Relaxed surfaces of Mn5Al8 (R3m)

Miller indices refer to the conventional cell with roughly a = 12.6 Å, c = 7.7 Å. A slab's termination, or an adsorbate's site, needn't be the most stable one. Unless it was free, the lattice is the bulk crystal's, which may come from another functional.

A (12-32) slab (64 Al and 40 Mn atoms, net moment 29.9 μB), relaxed in r2SCAN with the first 47 atoms held:
104
Lattice="9.0868 0 0 -4.4255 14.4208 0 0 0 27.8976" pbc="T T F"
Al -0.728 3.541 11.428
Mn -3.602 12.813 11.416
Al 2.381 2.803 11.458
Mn 0.358 1.104 11.686
Al 3.59 11.094 11.796
Al 1.885 6.859 11.905
Al 6.955 1.333 12.146
Mn -0.582 6.052 12.121
Mn 0.948 11.129 12.236
Mn 0.036 8.645 12.35
Mn -1.698 10.429 12.546
Al 5.853 6.032 12.553
Al 4.376 1.724 12.881
Al -2.067 14.349 12.881
Mn 3.967 4.287 12.954
Al 1.037 13.617 12.98
Mn 2.628 9.05 13.084
Al 1.285 4.605 13.267
Al 5.179 9.109 13.263
Al 3.888 13.856 13.44
Al 6.323 3.571 13.556
Al -3.521 11.929 13.836
Mn -1.767 7.719 13.914
Al -0.412 2.264 13.989
Al 3.55 6.755 14
Mn 2.162 2.289 14.12
Mn 0.86 7.04 14.287
Al 2.417 11.451 14.328
Al -0.692 12.189 14.299
Mn 0.394 9.753 14.557
Al -1.035 5.321 14.667
Al 6.347 1.087 14.776
Mn 3.88 0.28 14.991
Al -2.095 9.981 15.016
Mn 5.411 5.356 15.106
Mn 4.498 2.873 15.221
Al 1.228 0.26 15.424
Mn 2.764 4.657 15.417
Al 2.395 8.576 15.751
Al 4.412 10.373 15.752
Mn 4.004 12.935 15.824
Al 5.499 7.844 15.851
Mn 7.09 3.278 15.955
Al 0.554 3.336 16.133
Al 1.322 13.253 16.138
Al -0.736 8.083 16.311
Al -2.727 12.22 16.427
Al 4.568 13.295 7.106
Mn 8.327 1.448 7.415
Al 1.772 0.702 7.721
Al 5.518 1.551 7.802
Al -0.295 13.617 8.291
Mn 2.338 13.829 8.374
Al -0.885 3.947 8.485
Mn 5.619 3.984 8.566
Al 3.338 2.765 8.887
Al -2.59 12.463 8.863
Mn 3.978 11.767 9.223
Mn 0.88 2.419 9.413
Mn 4.649 14.339 9.492
Mn 7.329 1.768 9.726
Al 1.37 11.855 9.684
Al -0.064 7.443 9.912
Al 6.867 5.763 9.983
Al 1.124 4.959 10.059
Mn -0.581 10.07 10.078
Mn 2.537 0.393 10.206
Al 5.118 0.463 10.407
Al 3.925 5.339 10.403
Al 5.871 10.335 10.42
Al 1.868 9.331 10.54
Al 5.459 3.291 10.991
Al 4.223 8.09 10.99
Al -0.951 12.543 11.101
Mn 2.865 13.502 11.069
Mn -2.255 8.074 11.255
Mn 2.67 2.014 16.744
Al 8.046 1.07 16.864
Al 0.822 6.134 16.914
Al -0.364 10.862 16.896
Mn 2.214 10.968 16.992
Al 3.7 6.452 17.124
Mn 5.333 1.327 17.173
Al 7.034 5.558 17.196
Mn 4.747 4.028 17.413
Al -1.008 14.036 17.479
Mn 3.891 8.956 17.847
Al -2.657 9.69 17.754
Mn -3.67 14.028 17.941
Al 2.279 4.351 18.129
Mn 4.57 11.48 18.123
Al 1.269 8.868 18.207
Mn 2.834 13.322 18.233
Al 6.907 2.968 18.553
Al 0.896 2.166 18.71
Mn -1.962 12.062 18.893
Al 0.632 12.1 18.95
Al 3.724 2.341 19.107
Al 5.247 0.297 19.648
Mn 2.782 10.813 19.729
Al 8.036 0.84 19.826
Al 2.336 0.176 19.961
Mn 4.826 12.881 20.218
Al 2.358 13.145 20.982

A (23-52) slab (80 Al and 50 Mn atoms, net moment 35.1 μB), relaxed in r2SCAN with the first 44 atoms held:
130
Lattice="12.8429 0 0 6.4166 13.7256 0 0 0 24.6838" pbc="T T F"
Al 3.846 1.589 10.384
Al 13.508 4.194 10.375
Al 11.889 11.048 10.357
Al 11.501 1.683 10.601
Al 9.474 6.854 10.679
Al 15.651 11.026 10.714
Mn 7.472 11.08 10.809
Al 5.277 7.292 11.142
Mn 7.448 3.612 11.408
Mn 11.478 13.33 11.535
Al 3.055 3.791 11.734
Al 16.203 13.371 11.694
Al 13.906 8.989 11.811
Al 11.906 6.472 11.966
Mn 8.932 9.072 12.027
Al 7.055 13.334 12.007
Mn 13.724 2.196 12.084
Al 9.448 2.284 12.227
Al 15.679 6.725 12.213
Mn 17.946 11.499 12.209
Al 11.694 3.8 12.305
Mn 7.468 6.753 12.294
Al 9.76 11.598 12.302
Mn 7.438 0.737 12.384
Mn 5.223 2.391 12.438
Mn 6.465 9.202 12.379
Al 5.486 4.964 12.491
Al 16.702 9.231 12.518
Al 13.522 11.835 12.509
Al 11.515 9.325 12.735
Al 3.071 0.77 12.813
Al 9.248 4.942 12.848
Mn 13.912 4.996 12.943
Al 11.717 1.208 13.276
Mn 7.461 11.254 13.542
Mn 5.075 7.246 13.668
Al 9.799 7.287 13.828
Al 7.502 2.905 13.945
Al 15.911 11.433 13.868
Al 5.503 0.388 14.1
Al 13.495 7.25 14.141
Mn 2.528 2.988 14.161
Mn 13.737 9.838 14.218
Al 9.276 0.641 14.347
Mn 13.75 2.064 7.134
Mn 17.969 11.906 7.278
Al 9.505 2.325 7.6
Al 7.448 6.666 7.577
Al 9.621 11.691 7.641
Al 3.046 0.7 7.706
Mn 15.245 7.467 7.705
Mn 7.391 0.676 7.813
Al 5.302 5 7.811
Al 9.519 5.042 7.759
Al 13.551 11.663 7.829
Al 5.232 2.246 7.925
Mn 12.662 7.617 7.935
Mn 11.494 9.942 7.91
Mn 13.85 5.159 7.954
Al 16.133 10.092 7.975
Mn 7.375 12.982 8.025
Al 9.942 7.665 8.13
Mn 11.574 0.826 8.19
Al 11.826 3.472 8.162
Al 7.169 10.365 8.222
Al 5.113 7.817 8.312
Al 2.859 3.366 8.506
Al 15.894 12.942 8.544
Mn 7.434 3.505 8.602
Al 11.659 13.349 8.896
Mn 13.839 9.588 9.238
Mn 11.477 5.717 9.357
Al 3.346 5.731 9.608
Al 1.084 1.351 9.662
Al 9.465 9.853 9.658
Mn 7.336 8.241 9.803
Mn 8.889 1.44 9.931
Al 18.341 12.591 9.885
Al 7.038 5.65 9.978
Mn 5.079 3.841 10.115
Al 15.877 8.381 10.058
Al 5.266 9.888 10.119
Al 9.216 12.873 10.084
Mn 6.412 1.573 10.22
Al 9.725 3.979 10.175
Mn 13.837 6.845 10.173
Mn 13.844 12.862 10.192
Mn 11.605 8.442 10.256
Mn 11.533 5.384 14.281
Mn 1.079 0.659 14.391
Al 3.375 5.453 14.421
Al 9.469 9.907 14.41
Mn 12.917 3.122 14.488
Al 11.705 11.467 14.476
Al 18.327 12.629 14.494
Al 10.312 3.135 14.626
Mn 7.439 8.347 14.601
Al 6.982 5.708 14.669
Mn 5.224 10.049 14.651
Al 5.102 3.277 14.903
Al 15.95 8.382 14.867
Al 9.253 12.546 14.996
Mn 13.903 12.658 15.031
Al 11.742 8.965 15.565
Mn 13.916 5.174 15.752
Mn 11.556 1.078 15.872
Al 3.343 1.212 15.881
Al 9.492 5.344 15.949
Al 7.489 10.535 16.14
Al 5.445 7.887 16.204
Al 7.197 1.133 16.307
Mn 7.371 3.716 16.394
Mn 15.593 10.535 16.35
Mn 11.569 13.195 16.514
Mn 13.867 2.271 16.569
Al 11.877 6.569 16.589
Al 9.368 8.287 16.586
Mn 13.98 8.271 16.565
Al 3.067 3.853 16.742
Mn 11.66 3.919 16.705
Al 15.876 13.184 16.679
Al 7.187 13.27 16.681
Mn 13.071 10.988 16.761
Al 15.921 6.589 16.92
Al 10.278 10.874 16.923
Al 17.943 11.57 16.911
Al 9.503 2.263 16.98
Al 5.365 5.14 17.047
Mn 7.528 6.585 17.096
Al 5.226 2.365 17.486

A (11-23) slab (80 Al and 50 Mn atoms, net moment 32.7 μB), relaxed in r2SCAN with the first 78 atoms held:
130
Lattice="7.8404 0 0 -2.7929 19.7274 0 0 0 30.1855" pbc="T T F"
Al 5.187 10.775 11.491
Mn 3.747 17.486 11.46
Al 1.23 18.211 11.493
Al 2.922 4.334 11.596
Mn 5.37 8.149 11.811
Al -0.203 11.724 12.004
Al 2.252 15.462 12.02
Mn -2.791 19.725 12.006
Al 3.998 1.631 12.116
Mn 1.448 2.304 12.097
Al -0.029 9.029 12.085
Mn 6.491 2.258 12.289
Al 5.187 15.555 12.403
Al 2.864 8.819 12.483
Al -0.207 14.431 12.581
Al 1.276 6.432 12.745
Mn 5.545 13.016 12.834
Al 3.953 6.381 12.962
Al 2.082 12.955 13.074
Mn 2.821 19.505 13.108
Mn -0.431 19.46 13.175
Al 6.598 6.315 13.317
Al 4.982 3.924 13.592
Al -0.105 16.929 13.597
Mn 1.351 10.543 13.729
Mn 5.278 17.824 13.705
Al 0.016 3.71 13.923
Mn -1.425 10.421 13.892
Al 3.899 11.147 13.925
Al 2.798 16.996 14.028
Mn 0.198 1.085 14.243
Al 2.466 4.659 14.436
Mn -0.122 12.66 14.438
Al 2.64 1.965 14.517
Al 4.921 8.397 14.452
Al 3.874 14.293 14.548
Mn 1.324 14.967 14.529
Mn -1.473 14.92 14.721
Al 0.015 8.491 14.835
Al 5.533 1.754 14.915
Al 2.462 7.366 15.013
Al 1.152 19.094 15.177
Mn 0.374 5.951 15.266
Al 3.829 19.044 15.394
Al 4.751 5.891 15.506
Mn 5.49 12.44 15.54
Mn 2.238 12.395 15.607
Al -1.366 18.978 15.749
Al 2.564 9.864 16.029
Al 4.859 16.587 16.024
Mn 0.106 10.759 16.137
Mn 4.02 3.478 16.161
Mn 1.244 3.357 16.324
Al 6.568 4.082 16.357
Al -0.108 16.373 16.355
Al 5.467 9.931 16.46
Mn 0.074 13.747 16.675
Al 7.59 1.332 16.884
Mn 2.547 5.595 16.87
Al 2.517 14.627 16.949
Al 2.342 17.322 16.868
Al 6.543 7.228 16.98
Mn 3.993 7.902 16.961
Mn 1.196 7.855 17.153
Al 2.684 1.426 17.267
Al 5.409 14.417 17.347
Al 5.131 0.301 17.445
Al 3.821 12.03 17.609
Mn 0.25 18.614 17.698
Al -1.342 11.979 17.826
Al 4.627 18.553 17.938
Mn 4.907 5.331 18.039
Mn 0.319 5.376 17.972
Al 1.302 11.913 18.181
Al 5.233 2.799 18.461
Al -0.313 9.522 18.456
Mn 2.775 3.695 18.569
Mn 3.896 16.141 18.593
Al 5.249 6.116 7.092
Al 5.201 8.77 7.599
Al -0.281 7.326 8.04
Mn 2.962 7.362 7.95
Mn 6.685 4.875 8.877
Mn 3.891 4.878 8.981
Al 1.393 5.508 9.113
Al 2.337 2.828 9.541
Mn 5.266 6.997 9.55
Al 5.013 18.782 9.57
Al 1.371 8.686 9.707
Mn -1.17 9.395 9.699
Mn 3.885 9.321 9.816
Al -0.114 1.758 9.961
Al 5.225 2.907 9.964
Al 2.275 0.257 10.445
Mn 5.597 0.313 10.404
Mn -0.282 6.796 10.744
Mn 2.997 6.859 10.685
Al 0.037 4.238 11.16
Al 2.3 11.01 11.15
Mn 5.414 5.152 11.31
Mn -1.311 17.574 11.293
Al 2.667 9.397 18.713
Mn 1.11 16.042 18.729
Al -1.414 16.692 18.745
Al 0.319 2.891 18.938
Mn 2.687 6.643 19.144
Al 5.186 7.691 19.313
Al -0.325 13.917 19.274
Mn 2.422 18.281 19.271
Al 1.321 0.288 19.436
Mn 6.652 0.862 19.386
Mn 3.844 0.807 19.571
Al 2.599 14.047 19.593
Al 0.106 7.297 19.665
Al 6.572 4.835 20.095
Mn 0.188 18.073 20.304
Al 4.028 4.791 20.54
Mn 4.796 18.029 20.475
Al 1.309 4.966 20.562
Al 5.091 15.322 20.715
Al 2.477 2.564 20.954
Mn 2.564 16.439 20.989
Al -0.051 15.663 21.121
Al 5.358 2.365 21.152
Mn 2.421 19.386 21.483
Al 7.634 0.655 21.813
Al 2.502 0.183 22.029
Al -1.499 17.365 22.627
Al 1.064 17.641 22.885
Al 3.842 17.865 22.93

A (05-51) slab (80 Al and 50 Mn atoms, net moment 36.9 μB), relaxed in r2SCAN with the first 52 atoms held:
130
Lattice="12.8947 0 0 6.4263 13.6525 0 0 0 24.9772" pbc="T T F"
Mn 6.416 9.046 10.54
Al 4.111 4.894 10.706
Al 8.683 4.923 10.709
Mn 6.387 1.541 11.125
Al 10.531 11.429 11.427
Al 15.086 11.44 11.413
Mn 12.791 7.217 11.608
Al 10.395 2.477 11.849
Al 12.833 0.372 11.936
Al 2.367 2.446 11.883
Al 4.97 7.381 11.911
Al 7.738 7.415 11.961
Mn 8.656 0.413 12.127
Mn 4.16 0.461 12.141
Al 6.369 5.069 12.117
Al 11.231 5.111 12.138
Mn 8.634 9.781 12.09
Mn 16.954 9.807 12.113
Mn 6.362 11.339 12.087
Al 12.825 12.783 12.125
Al 14.439 5.123 12.153
Mn 7.875 3.048 12.445
Al 10.382 7.772 12.368
Al 15.233 7.776 12.371
Al 12.811 9.897 12.351
Mn 4.839 3.075 12.467
Mn 12.846 2.99 12.677
Al 8.644 12.52 12.846
Al 16.966 12.491 12.843
Mn 6.348 9.138 13.262
Al 4.066 5.373 13.564
Al 8.621 5.384 13.55
Mn 6.325 1.162 13.744
Al 11.4 1.326 14.048
Al 15.222 10.043 14.02
Al 10.356 10.074 13.985
Al 1.272 1.359 14.098
Al 12.794 7.969 14.073
Mn 2.169 3.726 14.227
Mn 10.489 3.752 14.25
Mn 12.791 5.283 14.224
Al 6.36 6.727 14.262
Mn 8.617 8.01 14.263
Mn 4.121 8.058 14.278
Al 6.33 12.666 14.254
Al 11.192 12.708 14.275
Al 14.4 12.72 14.29
Al 3.916 1.716 14.505
Al 8.767 1.721 14.508
Al 6.346 3.841 14.488
Mn 7.836 10.645 14.581
Mn 17.695 10.672 14.604
Al 8.491 9.777 7.374
Mn 6.392 5.372 7.504
Al 11.479 5.854 7.518
Al 12.91 12.608 7.549
Al 3.982 0.673 7.591
Al 8.83 0.785 7.564
Al 12.865 3.545 7.556
Al 14.169 5.913 7.559
Mn 12.931 9.803 7.739
Al 6.379 8.034 7.838
Mn 15.159 8.261 7.829
Mn 8.315 12.501 7.769
Al 4.666 3.47 7.902
Al 8.124 3.511 7.874
Mn 10.534 8.263 7.871
Mn 17.17 12.591 7.859
Al 6.18 10.725 8.019
Mn 1.487 1.461 8.11
Mn 11.367 1.501 8.112
Al 3.993 6.163 8.076
Al 8.831 6.16 8.052
Mn 6.436 1.506 8.364
Al 10.6 11.099 8.373
Al 15.245 10.98 8.51
Mn 12.82 7.608 8.941
Al 2.193 3.868 9.178
Al 10.582 3.852 9.173
Mn 6.358 13.221 9.47
Al 16.929 8.574 9.685
Al 6.42 6.429 9.842
Al 8.806 8.428 9.764
Al 11.474 13.429 9.808
Al 14.219 13.469 9.823
Mn 6.391 3.707 9.939
Al 12.835 5.182 9.916
Al 12.86 11.144 9.931
Mn 4.05 2.158 9.989
Mn 8.683 2.169 9.983
Mn 10.614 6.517 10.04
Mn 15.091 6.491 10.004
Al 8.033 11.124 10.02
Al 17.613 11.226 10.122
Al 2.37 0.156 10.239
Al 10.434 0.207 10.249
Al 12.845 2.319 10.157
Mn 14.368 9.121 10.278
Mn 11.289 9.174 10.292
Mn 12.823 10.618 14.844
Al 10.55 6.489 14.94
Al 15.064 6.491 15.004
Mn 12.729 3.056 15.453
Al 8.523 12.979 15.808
Al 17.007 12.985 15.806
Mn 6.306 8.76 15.898
Al 3.951 3.989 16.171
Mn 12.754 13.084 16.25
Al 8.674 3.819 16.325
Al 11.44 9.008 16.284
Mn 15.067 11.38 16.348
Mn 2.188 2.003 16.409
Mn 10.53 2.002 16.379
Al 8.046 6.567 16.371
Al 4.64 6.686 16.409
Al 14.221 8.968 16.39
Mn 10.477 11.403 16.371
Al 6.293 2.056 16.492
Al 12.81 0.664 16.551
Al 12.811 6.741 16.624
Al 8.827 9.276 16.586
Al 6.281 11.333 16.636
Mn 14.23 4.538 16.685
Al 16.859 9.414 16.664
Mn 6.301 4.73 16.827
Mn 11.231 4.68 16.787
Al 8.5 0.448 16.92
Al 4.161 0.405 16.986
Mn 12.675 11.036 17.64
Al 10.275 7.081 17.68

A (10-10) slab (48 Al and 30 Mn atoms, net moment 21.4 μB), relaxed in r2SCAN with the first 26 atoms held:
78
Lattice="7.8919 0 0 0.064 12.8945 0 0 0 24.8804" pbc="T T F"
Al 6.359 1.632 10.845
Mn 2.673 6.494 10.837
Al 6.338 6.494 10.836
Al 6.423 11.319 10.856
Al 3.75 2.481 11.279
Al 3.769 10.51 11.321
Mn 4.473 4.997 11.699
Mn 4.521 8.033 11.713
Mn 4.456 0.027 11.938
Al 1.736 0.053 11.934
Mn 1.847 4.229 12.106
Al 7.018 4.239 12.13
Mn 1.92 8.725 12.107
Al 7.034 8.794 12.146
Al 0.623 6.493 12.451
Mn 7.083 0.069 12.806
Al 0.516 2.352 13.222
Mn 5.627 2.378 13.246
Al 0.586 10.674 13.217
Mn 5.637 10.698 13.231
Al 5.798 6.52 13.45
Mn 3.017 6.554 13.46
Al 3.233 1.479 13.708
Al 3.328 11.606 13.748
Al 3.75 4.109 14.044
Al 3.769 8.96 14.043
Mn 0.483 0.043 7.143
Al 3.418 0.042 7.051
Al 3.659 4.829 7.279
Al 3.797 8.031 7.267
Al 1.077 8.76 7.521
Al 0.898 4.209 7.555
Mn 1.949 1.898 8.111
Al 7.039 6.485 8.106
Mn 1.96 11.083 8.136
Mn 1.868 6.459 8.233
Al 4.502 10.682 8.215
Al 4.484 2.246 8.285
Mn 7.214 2.272 8.424
Mn 7.244 10.599 8.438
Al 6.01 12.892 8.416
Mn 4.481 6.453 9.146
Al 5.776 4.223 9.436
Al 5.748 8.719 9.435
Mn 2.985 8.826 9.548
Mn 2.917 4.184 9.595
Al 3.187 0.028 9.726
Mn 0.368 0.075 9.739
Al 0.592 7.918 10.005
Al 0.622 5.13 10.05
Al 1.058 2.481 10.457
Al 1.14 10.527 10.483
Al 1.013 4.809 14.448
Mn 5.237 0.111 14.537
Al 1.165 8.13 14.519
Al 1.098 0.106 14.555
Al 6.506 9.009 14.985
Al 6.235 4.177 15.163
Mn 7.121 11.64 15.218
Mn 7.19 1.733 15.478
Mn 4.539 2.231 15.736
Al 4.512 6.523 15.71
Mn 7.158 6.564 15.687
Al 1.882 2.402 15.93
Mn 4.592 10.643 15.909
Al 1.65 10.696 16.03
Mn 2.017 6.323 16.272
Al 3.212 0.03 16.377
Al 3.089 8.619 16.791
Al 3.586 4.277 16.937
Mn 0.382 4.354 16.968
Mn 0.466 8.461 17.052
Al 0.507 0.118 17.164
Mn 5.721 0.157 17.164
Al 5.696 8.296 17.468
Al 6.911 10.615 17.507
Al 6.093 2.873 17.599
Al 6.051 5.55 17.767

A (13-41) slab (64 Al and 40 Mn atoms, net moment 28 μB), relaxed in r2SCAN with the first 39 atoms held:
104
Lattice="9.1124 0 0 4.4831 14.4268 0 0 0 25.6287" pbc="T T F"
Al 7.813 3.869 10.629
Al 9.182 9.307 10.668
Mn 10.784 13.14 10.897
Al 8.123 0.687 11.034
Al 5.265 1.152 11.242
Al 4.845 10.37 11.192
Mn 11.361 10.468 11.24
Al 10.088 5.279 11.372
Mn 3.607 5.756 11.425
Al 2.124 0.593 11.739
Al 11.2 7.833 11.687
Mn 9.036 11.606 11.802
Mn 9.699 2.67 12.03
Al 3.256 3.143 12.1
Al 8.087 7.33 12.191
Mn 6.501 12.371 12.179
Al 3.898 12.542 12.263
Al 5.228 7.778 12.432
Al 7.209 9.888 12.52
Al 5.532 4.591 12.766
Al 7.245 2.505 12.863
Mn 8.643 13.874 12.92
Mn 8.163 4.924 13.112
Al 11.136 14.3 13.13
Mn 9.662 9.327 13.157
Al 9.219 0.683 13.529
Al 3.22 9.671 13.49
Mn 10.784 11.822 13.569
Mn 1.708 4.515 13.758
Al 3.531 6.49 13.895
Al 4.881 1.745 14.053
Mn 2.285 1.844 14.102
Al 9.784 6.954 14.104
Al 5.496 11.081 14.233
Mn 8.127 11.558 14.287
Al 6.607 13.635 14.548
Al 6.644 6.396 14.601
Mn 9.073 2.982 14.663
Mn 5.106 8.472 14.891
Al 2.155 2.665 7.141
Al 2.669 5.265 7.069
Mn 8.685 2.177 7.252
Mn 3.649 7.708 7.391
Mn 5.094 12.335 7.395
Al 4.67 3.582 7.636
Al 7.795 12.478 7.747
Mn 1.723 0.195 7.848
Mn 6.339 7.293 7.984
Al 8.164 9.407 8.084
Al 9.518 4.524 8.346
Mn 6.9 4.603 8.341
Al 5.188 9.82 8.284
Al 10.059 13.821 8.509
Mn 12.671 14.304 8.596
Al 6.544 1.927 8.762
Al 11.101 9.198 8.843
Mn 4.534 5.792 8.877
Al 3.712 1.495 9.1
Al 12.261 11.737 9.133
Mn 9.66 11.317 9.157
Mn 11.109 6.547 9.315
Al 8.537 6.775 9.378
Al 0.825 1.958 9.59
Al 2.737 4.052 9.594
Mn 4.116 8.084 10.044
Al 7.185 11.133 9.983
Al 5.458 13.21 9.984
Al 6.617 8.523 10.228
Mn 5.159 3.546 10.293
Mn 8.097 13.543 10.254
Mn 6.276 6.039 10.672
Al 7.833 8.96 14.941
Mn 6.568 3.74 15.002
Al 3.954 3.951 15.133
Al 12.603 13.126 15.065
Al 9.669 13.508 15.236
Al 7.19 1.237 15.478
Al 10.122 10.438 15.56
Al 2.631 8.313 15.742
Mn 8.68 5.27 15.831
Mn 0.632 0.7 16.004
Al 2.086 5.695 16.024
Mn 3.611 10.722 15.963
Mn 1.685 3.264 16.263
Al 3.19 1.037 16.541
Al 4.615 6.536 16.567
Mn 6.3 10.45 16.574
Mn 6.851 7.709 16.915
Al 7.982 12.481 17.014
Al 5.188 12.707 16.986
Al 5.435 2.609 17.115
Al 9.434 7.48 17.068
Mn 8.124 2.947 17.177
Al 6.635 5.051 17.385
Al 11.209 12.253 17.426
Mn 5.39 0.034 17.564
Mn 4.476 9 17.651
Al 8.46 9.84 17.667
Al 8.02 0.265 17.875
Al 3.482 4.375 17.939
Mn 11.042 9.59 17.891
Al 9.837 4.787 18.162
Al 1.079 1.953 18.292
Al 2.629 7.013 18.409

A (13-41) slab (64 Al and 40 Mn atoms, net moment 28.9 μB), relaxed in r2SCAN with the first 39 atoms held:
104
Lattice="9.1124 0 0 4.4831 14.4268 0 0 0 25.479" pbc="T T F"
Al 3.256 1.047 10.726
Mn 1.708 3.198 10.804
Al 4.626 6.485 10.765
Mn 6.228 10.318 10.994
Al 8.05 12.292 11.131
Al 9.401 7.548 11.288
Mn 6.805 7.646 11.337
Al 5.191 12.757 11.339
Al 5.532 2.457 11.469
Mn 8.163 2.933 11.522
Al 6.644 5.011 11.783
Al 11.163 12.198 11.836
Mn 4.48 8.784 11.898
Mn 9.626 14.274 12.126
Al 7.813 0.321 12.196
Al 3.531 4.508 12.287
Mn 11.057 9.549 12.275
Al 8.454 9.72 12.36
Al 9.784 4.956 12.529
Al 2.652 7.066 12.616
Al 0.976 1.769 12.863
Mn 4.087 11.052 13.017
Al 7.172 14.11 12.959
Mn 3.607 2.102 13.208
Al 6.579 11.478 13.227
Mn 5.106 6.505 13.254
Al 7.776 6.849 13.587
Al 9.146 12.288 13.626
Mn 6.228 9 13.666
Mn 6.264 1.693 13.855
Al 8.087 3.668 13.992
Al 4.808 13.35 14.15
Al 5.228 4.132 14.2
Mn 11.324 13.448 14.198
Al 10.052 8.259 14.33
Mn 3.57 8.736 14.383
Al 11.163 10.813 14.645
Al 2.088 3.574 14.697
Mn 4.517 0.16 14.76
Al 7.218 2.474 7.121
Al 11.198 14.274 7.234
Al 5.345 4.46 7.307
Mn 8.618 13.771 7.336
Mn 8.133 4.873 7.531
Mn 9.679 9.485 7.522
Al 9.238 0.768 7.704
Al 3.258 9.664 7.833
Mn 10.761 11.802 7.933
Mn 1.821 4.438 8.022
Al 3.665 6.555 8.136
Al 4.954 1.719 8.383
Al 9.739 6.952 8.352
Mn 2.341 1.756 8.453
Al 5.506 11.013 8.614
Mn 8.117 11.486 8.696
Al 6.481 13.539 8.862
Mn 9.101 2.98 8.958
Al 6.593 6.368 8.969
Al 12.747 13.112 9.191
Mn 5.11 8.504 9.255
Al 7.727 8.929 9.254
Mn 6.565 3.727 9.501
Al 3.961 3.874 9.588
Al 7.276 1.245 9.682
Al 9.865 13.569 9.686
Al 2.62 8.307 10.066
Al 10.021 10.398 10.085
Mn 8.676 5.262 10.162
Al 2.067 5.684 10.294
Mn 3.543 10.721 10.348
Mn 0.59 0.724 10.373
Mn 9.69 5.669 15.03
Al 3.278 6.131 15.031
Mn 2.001 0.926 15.114
Al 8.5 1.113 15.222
Al 8.019 10.317 15.193
Al 5.118 10.682 15.315
Al 5.578 7.558 15.625
Al 7.101 12.861 15.561
Mn 4.136 2.437 15.909
Al 7.233 5.478 15.852
Al 6.659 2.855 16.118
Mn 8.181 7.922 16.096
Mn 9.691 12.361 16.117
Mn 6.229 0.364 16.504
Al 12.318 12.577 16.491
Al 9.205 3.706 16.676
Mn 10.897 7.624 16.677
Mn 2.325 4.888 17.029
Al 9.843 9.896 17.041
Al 4.906 4.681 17.132
Al 3.47 9.651 17.122
Al 5.325 14.249 17.238
Mn 3.59 0.08 17.318
Al 2.12 2.23 17.517
Al 6.458 9.344 17.534
Mn 5.334 11.663 17.631
Mn 9.063 6.183 17.771
Al 3.946 7.034 17.785
Al 7.911 11.665 17.817
Mn 6.512 6.75 17.98
Al 8.059 1.63 18.074
Al 5.272 2.106 18.273
Al 7.193 4.225 18.494

A (01-11) slab (80 Al and 50 Mn atoms, net moment 37.6 μB), relaxed in r2SCAN with the first 54 atoms held:
130
Lattice="12.8947 0 0 -6.3539 13.5928 0 0 0 26.5927" pbc="T T F"
Al 4.916 9.678 10.911
Al 8.124 9.678 10.93
Al 8.871 0.226 11.183
Al 4.005 0.272 11.175
Al 6.474 3.548 11.432
Mn 4.174 7.293 11.698
Mn 8.749 7.288 11.664
Al 2.293 2.89 11.827
Al 10.615 2.869 11.807
Mn 6.476 11.65 11.823
Al 0.031 7.214 11.939
Mn 1.485 0.341 11.998
Mn 11.344 0.348 12.033
Mn 6.456 0.15 12.143
Al 0.014 4.632 12.067
Mn 8.732 4.544 12.24
Mn 6.463 6.051 12.171
Al -2.249 8.986 12.184
Al 2.306 9.003 12.181
Al -1.344 11.587 12.162
Al 1.423 11.581 12.222
Mn 4.236 4.572 12.282
Mn 6.476 8.501 12.641
Al -3.977 11.604 12.768
Al 4.067 11.603 12.763
Al -0.021 2.118 13.014
Al 4.841 2.137 13.057
Al 8.049 2.137 13.076
Al -2.425 6.324 13.322
Al 2.442 6.278 13.329
Al 0.045 9.6 13.578
Mn -2.255 13.346 13.844
Mn 2.319 13.34 13.81
Mn 6.401 4.109 13.969
Al -4.136 8.942 13.974
Al 4.186 8.921 13.953
Mn 7.95 6.393 14.144
Al 6.497 13.266 14.086
Mn 4.914 6.4 14.179
Al 6.479 10.684 14.213
Al 10.57 1.445 14.331
Al 2.23 1.462 14.327
Al -1.42 4.046 14.308
Mn 0.026 6.202 14.289
Mn 0.033 12.103 14.317
Al 1.348 4.04 14.368
Mn -2.194 10.625 14.428
Mn 2.302 10.596 14.386
Mn 6.401 0.96 14.787
Al 3.991 4.062 14.909
Al 8.843 4.064 14.914
Al -1.588 8.19 15.203
Al 1.62 8.19 15.222
Al 6.445 8.17 15.16
Al 0.072 4.643 7.159
Mn -2.234 8.791 7.359
Mn 2.29 8.763 7.353
Mn -0.02 7.325 7.66
Al 5.115 13.019 7.744
Al -4.977 13.056 7.817
Mn 0.043 1.748 7.854
Al 4.225 10.489 7.897
Mn -2.244 5.991 8.04
Mn 2.307 6.026 8.014
Al -4.191 10.429 7.958
Mn 0.109 9.887 8.294
Al -2.314 12.962 8.562
Al 2.476 12.985 8.551
Al -1.625 3.562 8.889
Al 1.76 3.559 8.899
Al 4.047 7.85 9.044
Al 8.955 7.821 9.043
Al 6.49 11.053 9.193
Mn 2.296 1.137 9.512
Mn 10.613 1.19 9.554
Mn 0.005 5.571 9.697
Al -2.202 10.448 9.676
Al 2.345 10.467 9.739
Al 6.604 1.306 9.772
Mn -1.423 7.901 9.847
Mn 1.496 7.893 9.814
Al 0.075 12.287 9.756
Al 8.747 3.018 9.908
Al 5.067 5.502 9.867
Al 7.836 5.535 9.937
Al 4.236 2.894 9.974
Mn 6.506 7.737 10.026
Mn 6.504 13.553 9.981
Mn -4.18 12.092 10.177
Mn 4.317 12.127 10.205
Mn 0.03 2.377 10.527
Al -2.406 5.56 10.662
Al 2.455 5.569 10.686
Al 0.049 9.695 10.866
Al -3.953 12.229 15.537
Al 4.062 12.186 15.534
Al -0.024 2.042 15.67
Mn 2.236 5.806 15.921
Mn -2.339 5.829 15.967
Al 4.135 1.407 16.141
Mn 0.024 10.188 16.076
Al 8.646 1.526 16.152
Mn 1.499 12.567 16.226
Al 6.447 5.687 16.278
Mn -1.41 12.533 16.267
Mn 6.519 12.321 16.448
Mn -0.042 4.517 16.465
Al 8.608 7.448 16.479
Al 4.223 7.493 16.458
Mn 2.231 3.111 16.58
Mn 10.643 3.116 16.569
Al 6.319 3.151 16.624
Al 7.837 10.067 16.71
Mn -0.014 6.902 16.826
Al 5.182 10.084 16.763
Al 11.108 0.639 17.131
Al -2.373 10.192 17.093
Al 2.482 10.196 17.06
Al 1.703 0.631 17.18
Al 6.405 0.707 17.541
Al 8.758 4.674 17.517
Al 4.116 4.893 17.489
Al -2.174 7.608 18.008
Al 2.155 7.629 18.081
Mn -0.069 2.538 18.208
Al 0.142 11.693 18.234
Mn 1.491 5.05 18.384
Mn -1.523 5.031 18.458
Al -0.084 9.197 18.612
Al 0.048 6.85 19.614
